Relaxed surfaces of SbVO5 (P212121)

Miller indices refer to the conventional cell with roughly a = 9.3 Å, b = 9.0 Å, c = 5.0 Å. A slab's termination, or an adsorbate's site, needn't be the most stable one. Unless it was free, the lattice is the bulk crystal's, which may come from another functional.

A (201) slab (80 O, 16 Sb and 16 V atoms), relaxed in r2SCAN:
112
Lattice="8.999 0 0 0 13.8257 0 0 0 30.5297" pbc="T T F"
O 2.48 0.516 7.187
O 0.312 11.765 7.7
V 2.704 0.641 8.729
O 7.001 4.67 8.794
O 2.974 7.18 8.833
O 4.427 0.232 9.054
O 2.623 2.362 9.284
O 0.265 6.919 9.409
Sb 0.874 11.563 9.399
O 0.493 9.589 9.51
O 1.668 13.394 9.628
O 6.623 7.25 9.755
V 1.947 6.625 9.885
Sb 8.143 8.377 10.043
O 2.139 4.874 10.118
V 6.522 5.467 10.055
O 6.867 9.938 10.306
Sb 3.562 3.613 10.369
O 4.807 5.072 10.365
O 5.134 2.454 10.588
O 5.951 12.578 10.623
O 2.327 11.095 10.696
Sb 5.167 0.53 10.795
O 8.618 11.906 10.934
V 7.029 11.368 11.218
O 7.511 4.96 11.412
O 2.16 7.533 11.397
O 3.675 0.151 11.879
O 8.34 8.157 11.922
O 6.549 0.879 12.177
O 3.041 3.32 12.218
V 2.518 10.826 12.377
O 4.15 10.365 12.636
O 0.246 3.168 12.848
Sb 0.961 7.727 12.911
O 1.406 9.679 12.934
O 6.819 11.078 12.886
O 0.63 5.822 13.019
Sb 8.04 4.755 13.269
O 2.261 12.234 13.342
V 1.833 2.865 13.361
O 6.536 3.424 13.428
O 1.946 1.182 13.656
V 6.32 1.756 13.663
O 6.833 6.256 13.78
Sb 3.456 13.743 13.806
O 4.698 1.486 14.142
O 5.019 12.657 14.076
O 2.454 7.498 14.181
O 5.981 8.876 14.215
Sb 5.342 10.738 14.197
O 8.76 8.095 14.498
V 7.119 7.679 14.686
O 7.464 1.205 14.804
O 2.089 3.716 14.814
O 8.336 4.473 15.18
O 3.837 10.371 15.35
O 6.589 11.128 15.716
O 2.965 13.639 15.726
V 2.619 7.166 15.844
O 4.26 6.75 16.032
Sb 0.843 4.106 16.332
O 1.481 5.968 16.315
O 6.953 7.347 16.349
O 0.199 13.358 16.388
O 0.519 2.187 16.454
Sb 7.956 1.101 16.724
O 2.333 8.589 16.75
V 1.82 13.089 16.867
O 6.445 13.662 16.874
O 2.036 11.421 17.102
O 6.76 2.61 17.188
V 6.333 11.979 17.169
Sb 3.54 10.09 17.26
O 5.129 9.023 17.511
O 2.319 3.766 17.643
O 5.905 5.165 17.596
Sb 5.461 7.117 17.619
O 4.746 11.676 17.682
O 8.65 4.48 17.893
V 7.017 4.018 18.153
O 7.541 11.525 18.312
O 2.049 0.139 18.352
O 3.84 6.687 18.608
O 8.174 0.867 18.651
O 6.66 7.311 19.133
O 3.011 9.884 19.118
V 2.53 3.477 19.312
O 4.119 2.938 19.596
Sb 0.668 0.489 19.735
O 6.826 3.749 19.834
O 1.451 2.266 19.907
O 0.634 12.39 19.942
O 2.368 4.906 20.224
O 0.308 9.772 20.165
Sb 8.061 11.231 20.161
O 6.639 9.97 20.412
Sb 3.644 6.468 20.486
V 2.023 9.378 20.475
V 6.447 8.22 20.644
O 2.124 7.594 20.775
O 6.168 1.45 20.902
O 4.993 5.256 21.02
Sb 5.374 3.281 21.13
O 4.765 7.925 21.121
O 7.123 12.483 21.246
O 8.927 0.787 21.475
O 7.474 7.665 21.697
O 2.501 10.174 21.736
V 7.203 0.378 21.8
O 4.811 3.08 22.829
O 6.979 0.503 23.343

A (211) slab (80 O, 16 Sb and 16 V atoms), relaxed in r2SCAN with the first 52 atoms held:
112
Lattice="10.3091 0 0 4.9074 12.9255 0 0 0 28.5986" pbc="T T F"
O 12.933 10.5 11.603
O 9.785 6.748 11.653
O 10.427 9.369 11.675
V 12.096 9.019 11.787
O 9.138 0.146 11.945
Sb 9.31 4.882 11.855
O 5.105 9.308 12.026
Sb 4.433 11.202 12.009
O 9.066 2.92 12.065
Sb 2.321 0.487 12.259
O 6.271 11.729 12.263
O 3.46 2.11 12.416
V 5.036 2.755 12.389
O 7.471 5.176 12.361
O 7.829 8.565 12.424
V 9.502 1.51 12.917
V 6.252 8.588 13.069
O 6.184 1.771 13.187
O 5.028 4.261 13.209
O 0.862 1.425 13.274
O 12.532 8.278 13.258
O 5.719 6.992 13.378
O 10.006 4.962 13.724
O 14.267 11.145 13.885
Sb 6.514 5.302 14.04
O 8.024 12.883 13.995
O 8.665 1.441 14.408
O 6.261 9.521 14.507
O 10.479 7.518 14.825
O 7.331 3.766 14.875
O 7.973 6.386 14.897
V 9.643 6.037 15.009
Sb 6.856 1.9 15.077
O 2.651 6.326 15.248
Sb 12.288 8.22 15.231
O 11.592 10.089 15.167
O 11.52 12.863 15.287
O 3.818 8.747 15.485
Sb 4.775 10.43 15.481
O 5.017 2.193 15.583
O 5.375 5.583 15.645
O 5.914 12.053 15.638
V 7.49 12.698 15.611
V 11.955 11.453 16.139
V 3.799 5.606 16.291
O 2.574 1.279 16.43
O 8.637 11.714 16.409
O 10.078 5.296 16.48
O 13.625 11.368 16.496
O 3.265 4.009 16.599
O 7.552 1.98 16.945
O 11.813 8.162 17.107
O 5.378 3.369 7.291
O 5.586 10.639 7.492
O 8.045 5.884 7.658
O 13.525 11.443 7.739
O 0.283 0.555 8.045
V 4.701 11.719 8.362
O 1.219 3.092 8.644
Sb 11.728 7.879 8.598
O 3.674 1.828 8.696
O 11.48 5.888 8.75
O 7.489 12.323 8.753
Sb 1.86 1.198 8.885
Sb 4.746 3.438 9.036
O 5.872 5.038 9.147
V 7.533 5.7 9.143
O 9.945 8.235 9.122
O 10.154 11.518 9.246
V 11.847 4.47 9.61
O 3.261 4.439 9.807
V 8.697 11.569 9.852
O 8.735 4.712 9.975
O 7.509 7.23 9.991
O 4.707 11.323 10.075
O 8.134 9.97 10.231
O 12.499 8.016 10.438
O 1.441 1.304 10.728
O 5.511 2.826 10.709
Sb 8.937 8.287 10.794
O 11.154 4.426 11.163
O 8.713 12.641 11.266
O 5.525 9.881 17.214
Sb 4.089 2.328 17.311
O 11.132 11.358 17.651
O 3.789 6.492 17.771
O 5.475 3.409 18.132
O 4.928 0.741 18.173
Sb 9.31 11.836 18.217
V 7.206 3.068 18.281
O 8.074 4.654 18.272
Sb 9.873 5.278 18.415
Sb 12.634 7.485 18.663
O 2.88 2.532 18.836
O 11.736 5.778 18.84
O 10.435 3.509 18.896
O 9.269 7.056 18.862
V 5.181 9.618 18.899
O 7.552 12.265 18.87
O 9.277 10.151 19.099
O 3.679 8.705 19.222
O 6.442 8.875 19.487
O 7.521 2.286 19.61
O 5.037 11.198 19.734
V 1.451 2.707 19.795
V 9.687 8.531 19.788
O 11.436 8.328 19.936
O 0.869 1.081 20.31
Sb 6.472 12.247 20.453
O 1.81 3.552 21.07
O 9.139 8.428 21.247
O 7.267 11.755 22.001

A (211) slab (80 O, 16 Sb and 16 V atoms), relaxed in r2SCAN with the first 52 atoms held:
112
Lattice="10.3091 0 0 4.9074 12.9255 0 0 0 28.5986" pbc="T T F"
O 12.933 10.5 11.603
O 9.785 6.748 11.653
O 10.427 9.369 11.675
V 12.096 9.019 11.787
O 9.138 0.146 11.945
Sb 9.31 4.882 11.855
O 5.105 9.308 12.026
Sb 4.433 11.202 12.009
O 9.066 2.92 12.065
Sb 2.321 0.487 12.259
O 6.271 11.729 12.263
O 3.46 2.11 12.416
V 5.036 2.755 12.389
O 7.471 5.176 12.361
O 7.829 8.565 12.424
V 9.502 1.51 12.917
V 6.252 8.588 13.069
O 6.184 1.771 13.187
O 5.028 4.261 13.209
O 0.862 1.425 13.274
O 12.532 8.278 13.258
O 5.719 6.992 13.378
O 10.006 4.962 13.724
O 14.267 11.145 13.885
Sb 6.514 5.302 14.04
O 8.024 12.883 13.995
O 8.665 1.441 14.408
O 6.261 9.521 14.507
O 10.479 7.518 14.825
O 7.331 3.766 14.875
O 7.973 6.386 14.897
V 9.643 6.037 15.009
Sb 6.856 1.9 15.077
O 2.651 6.326 15.248
Sb 12.288 8.22 15.231
O 11.592 10.089 15.167
O 11.52 12.863 15.287
O 3.818 8.747 15.485
Sb 4.775 10.43 15.481
O 5.017 2.193 15.583
O 5.375 5.583 15.645
O 5.914 12.053 15.638
V 7.49 12.698 15.611
V 11.955 11.453 16.139
V 3.799 5.606 16.291
O 2.574 1.279 16.43
O 8.637 11.714 16.409
O 10.078 5.296 16.48
O 13.625 11.368 16.496
O 3.265 4.009 16.599
O 7.552 1.98 16.945
O 11.813 8.162 17.107
O 5.467 3.328 7.322
O 5.51 10.629 7.474
O 8.04 5.887 7.661
O 13.473 11.491 7.771
O 0.285 0.553 8.042
V 4.67 11.726 8.362
O 1.214 3.089 8.647
Sb 11.729 7.875 8.598
O 3.669 1.838 8.688
O 11.481 5.885 8.748
O 7.5 12.324 8.752
Sb 1.862 1.193 8.883
Sb 4.755 3.434 9.034
O 5.86 5.049 9.15
V 7.527 5.7 9.145
O 9.946 8.23 9.121
O 10.16 11.518 9.251
V 11.847 4.466 9.609
O 3.263 4.434 9.799
V 8.7 11.57 9.854
O 8.729 4.711 9.977
O 7.507 7.23 9.993
O 4.708 11.323 10.076
O 8.135 9.969 10.229
O 12.499 8.015 10.439
O 1.443 1.302 10.726
O 5.512 2.826 10.713
Sb 8.937 8.287 10.792
O 11.153 4.427 11.162
O 8.715 12.64 11.271
O 5.524 9.882 17.216
Sb 4.088 2.328 17.31
O 11.133 11.358 17.652
O 3.79 6.492 17.771
O 5.475 3.407 18.133
O 4.927 0.741 18.173
Sb 9.311 11.836 18.216
V 7.206 3.068 18.281
O 8.073 4.653 18.273
Sb 9.873 5.278 18.414
Sb 12.634 7.484 18.662
O 2.88 2.533 18.837
O 11.736 5.777 18.841
O 10.434 3.509 18.897
O 9.268 7.056 18.861
V 5.179 9.618 18.899
O 7.553 12.265 18.871
O 9.276 10.152 19.1
O 3.678 8.706 19.222
O 6.44 8.873 19.488
O 7.521 2.284 19.611
O 5.035 11.198 19.736
V 1.451 2.707 19.794
V 9.686 8.53 19.787
O 11.435 8.327 19.936
O 0.868 1.081 20.31
Sb 6.471 12.247 20.45
O 1.809 3.551 21.07
O 9.138 8.428 21.246
O 7.264 11.754 22.001

A (021) slab (80 O, 16 Sb and 16 V atoms), relaxed in r2SCAN:
112
Lattice="9.4852 0 0 0 13.4968 0 0 0 29.8401" pbc="T T F"
O 9.364 12.848 7.008
O 7.645 10.977 8.206
O 0.984 1.624 8.34
V 8.515 12.516 8.29
O 4.772 9.707 8.509
O 8.722 6.728 8.736
O 7.325 0.334 8.792
O 2.208 4.599 8.762
O 1.932 7.253 9.199
Sb 1.539 2.933 9.433
O 4.651 7.185 9.693
V 0.22 7.47 9.714
Sb 3.219 5.957 9.772
O 9.348 9.176 9.786
O 9.334 12.021 9.796
O 4.62 4.494 9.949
V 4.978 8.972 9.876
O 5.546 1.893 9.986
Sb 8.005 10.534 10.12
O 6.646 9.165 10.392
Sb 6.501 0.231 10.507
O 2.928 2.495 10.732
O 0.239 3.486 10.738
V 4.584 3.036 10.825
O 6.637 11.844 10.783
O 3.904 9.778 11.018
O 0.103 6.595 11.268
O 2.762 5.647 11.579
O 7.663 1.112 11.72
O 4.938 0.054 11.779
O 8.606 10.466 12.045
O 1.953 8.368 12.206
O 5.057 3.195 12.437
V 9.274 3.661 12.414
O 7.641 4.136 12.478
O 1.845 11.083 12.534
Sb 1.431 6.592 12.691
Sb 3.238 9.678 12.829
V 0.223 11.273 13.035
O 9.358 12.953 13.107
O 0.799 4.763 13.198
O 9.422 2.234 13.329
O 4.622 8.267 13.265
O 4.535 11.145 13.294
V 5.011 12.77 13.315
O 5.483 5.657 13.428
Sb 8.034 0.805 13.621
O 6.654 12.879 13.825
Sb 6.26 3.91 13.903
O 0.145 7.248 14.038
O 2.806 6.402 14.131
V 4.461 6.831 14.167
O 6.744 2.075 14.286
O 3.979 0.151 14.367
O 0.079 10.544 14.589
O 2.767 9.511 14.712
O 7.509 4.734 15.128
O 4.821 3.701 15.251
O 8.722 0.597 15.473
O 2.002 12.17 15.554
V 9.204 7.414 15.674
O 7.549 7.843 15.71
O 4.887 6.997 15.802
Sb 1.518 10.335 15.937
O 1.911 1.366 16.015
Sb 3.292 13.44 16.219
O 0.741 8.588 16.412
V 0.268 1.475 16.525
O 9.277 3.1 16.546
O 4.68 12.011 16.511
O 9.365 5.978 16.575
O 5.541 9.482 16.642
O 4.615 1.292 16.733
V 4.965 2.972 16.805
Sb 7.98 4.567 17.011
Sb 6.173 7.654 17.149
O 6.588 3.162 17.306
O 2.899 10.109 17.362
V 4.531 10.584 17.426
O 0.315 11.05 17.404
O 6.695 5.877 17.634
O 3.863 3.779 17.795
O 0.195 0.694 18.061
O 2.92 13.133 18.12
O 7.504 8.598 18.261
O 4.845 7.65 18.573
O 8.647 4.467 18.822
V 9.327 11.209 19.015
O 1.894 2.401 19.058
O 4.982 10.76 19.102
O 7.67 11.75 19.108
Sb 1.758 0.517 19.333
O 1.903 5.08 19.448
Sb 3.262 3.711 19.721
O 9.363 9.751 19.891
O 0.803 12.352 19.854
O 4.591 2.224 20.044
V 0.235 5.273 19.964
O 4.606 5.069 20.054
V 4.962 6.775 20.126
O 9.393 7.06 20.147
Sb 7.962 8.288 20.068
Sb 6.281 11.312 20.407
O 6.675 6.992 20.641
O 2.582 0.415 21.048
O 3.98 7.517 21.104
O 6.95 9.647 21.078
O 0.029 4.538 21.331
O 5.727 12.621 21.5
V 3.773 1.729 21.55
O 2.903 3.268 21.634
O 4.622 1.397 22.832
